Relaxed structures from a DFT study of these cases:
- butanethiol adsorbed on bare NiSi(010), in the setting Pnma, whose b is the shortest axis
- the reaction BuSH → SBu* + H* (by S-H scission; BuSH = butanethiol) on bare NiSi(010), in the setting Pnma, whose b is the shortest axis
- the reaction BuSH → C4H9S* + H* (by C-H scission; BuSH = butanethiol) on bare NiSi(010), in the setting Pnma, whose b is the shortest axis

They can include metastable forms and reference structures, such as a clean host or a free molecule. Learned potentials proposed many of the starting structures, and made any amorphous part.

A slab (C4H10Ni40SSi40), relaxed in r2SCAN+rVV10 with the first 32 atoms held:
95
Lattice="10.1792 0 0 0 11.0949 0 0 0 27.5" pbc="T T F"
Si 4.181 0.468 6
Si 9.271 0.468 6
Si 1.636 2.305 6
Si 6.726 2.305 6
Ni 5.048 3.819 6
Ni 10.138 3.819 6
Ni 2.504 4.502 6
Ni 7.593 4.502 6
Si 4.181 6.016 6
Si 9.271 6.016 6
Si 1.636 7.853 6
Si 6.726 7.853 6
Ni 5.048 9.367 6
Ni 10.138 9.367 6
Ni 2.504 10.049 6
Ni 7.593 10.049 6
Ni 2.586 1.046 7.674
Ni 7.676 1.046 7.674
Ni 0.041 1.728 7.674
Ni 5.131 1.728 7.674
Si 3.453 3.242 7.674
Si 8.543 3.242 7.674
Si 0.908 5.079 7.674
Si 5.998 5.079 7.674
Ni 2.586 6.593 7.674
Ni 7.676 6.593 7.674
Ni 0.041 7.276 7.674
Ni 5.131 7.276 7.674
Si 3.453 8.79 7.674
Si 8.543 8.79 7.674
Si 0.908 10.626 7.674
Si 5.998 10.626 7.674
Si 4.187 5.838 9.181
Si 9.266 5.844 9.185
Si 1.635 8.036 9.184
Si 6.714 8.029 9.193
Ni 2.472 4.402 9.346
Si 4.161 0.575 9.413
Si 9.268 0.572 9.424
Si 1.617 2.21 9.409
Si 6.713 2.2 9.422
Ni 5.032 3.716 9.367
Ni 10.113 3.721 9.364
Ni 7.559 4.399 9.36
Ni 5.001 9.481 9.395
Ni 10.113 9.476 9.379
Ni 2.481 10.151 9.37
Ni 7.581 10.151 9.355
Ni 2.579 6.601 10.579
Ni 7.667 6.608 10.616
Ni 0.037 7.256 10.609
Ni 5.103 7.263 10.61
Si 0.879 5.153 10.896
Si 5.959 5.164 10.909
Si 8.509 8.705 10.898
Si 3.358 8.714 10.976
Ni 2.545 1.133 11.226
Ni 7.645 1.109 11.247
Ni 5.086 1.669 11.243
Si 3.513 3.345 11.17
Si 8.59 3.319 11.171
Si 1.042 10.502 11.231
Si 6.096 10.543 11.173
Ni 0.008 1.661 11.253
Ni 7.55 4.949 12.514
Ni 2.469 4.976 12.514
Si 1.678 7.354 12.533
Ni 5.041 8.915 12.478
Ni 10.098 8.902 12.502
Si 4.095 11.02 12.463
Si 1.584 2.801 12.577
Si 6.68 2.773 12.613
Ni 4.98 4.212 12.635
Ni 10.06 4.217 12.612
Si 4.279 6.436 12.579
Si 9.339 6.433 12.575
Si 6.817 7.427 12.585
Ni 7.541 9.645 12.633
Si 9.231 11.083 12.581
Ni 2.433 9.561 12.879
H 3.561 1.317 14.614
H 1.128 0.95 14.843
H 4.479 3.609 14.944
S 2.085 9.846 15.085
H 0.796 9.466 15.206
C 1.816 0.499 15.566
C 3.125 1.263 15.622
H 2.119 3.164 15.578
C 4.193 3.524 16.002
C 2.931 2.687 16.139
H 3.85 0.731 16.247
H 4.051 4.537 16.379
H 1.335 0.476 16.546
H 5.039 3.074 16.528
H 2.609 2.653 17.186
